Relaxed structures from a DFT study of the gas-phase ligand exchange Cu(Me-amd) + Al(CH3)3 → Cu(CH3) + Al(Me-amd)(CH3)2; Me-amd: N,N'-dimethylacetamidinate

They can include metastable forms and fragments. Learned potentials proposed many of the starting structures.

A free molecule (1 Al, 6 C, 15 H and 2 N atoms, singlet), relaxed in ωB97X-D3(BJ):
24
pbc="F F F"
Al 1.136 0.322 0.521
C 1.306 1.968 1.575
H 2.052 2.657 1.139
H 0.353 2.52 1.645
H 1.64 1.759 2.607
C 2.697 -0.838 0.258
H 3.521 -0.305 -0.248
H 3.104 -1.199 1.22
H 2.46 -1.728 -0.35
C -1.313 -1.446 1.696
H -1.533 -2.448 1.286
H -2.27 -0.972 1.978
H -0.737 -1.592 2.621
N -0.538 -0.634 0.788
C -0.944 -0.268 -0.422
C -2.258 -0.631 -1.051
H -2.082 -1.207 -1.973
H -2.889 -1.224 -0.378
H -2.8 0.284 -1.336
N -0.024 0.474 -1.031
C -0.195 1.01 -2.359
H -1.054 1.703 -2.427
H 0.705 1.576 -2.638
H -0.337 0.221 -3.119

An intermediate (1 Al, 7 C, 1 Cu, 18 H and 2 N atoms, singlet), relaxed in ωB97X-D3(BJ):
29
pbc="F F F"
Cu 0.612 -1.252 1.398
C -0.708 1.195 -1.761
H -0.133 2.114 -1.58
H -0.442 0.846 -2.774
H -1.774 1.478 -1.759
N -0.382 0.218 -0.726
C -1.023 -0.953 -0.714
C -2.056 -1.225 -1.782
H -2.458 -2.242 -1.731
H -2.893 -0.516 -1.684
H -1.62 -1.074 -2.78
N -0.749 -1.844 0.225
C -1.445 -3.121 0.284
H -2.537 -3.007 0.399
H -1.085 -3.679 1.159
H -1.256 -3.752 -0.603
Al 0.91 0.987 0.536
C 2.014 -0.18 2.223
H 1.83 -0.614 3.227
H 2.124 0.897 2.437
H 2.997 -0.533 1.871
C -0.095 2.35 1.538
H 0.548 2.949 2.206
H -0.609 3.062 0.868
H -0.875 1.889 2.169
C 2.52 1.436 -0.501
H 2.323 2.145 -1.323
H 2.966 0.534 -0.956
H 3.298 1.893 0.135
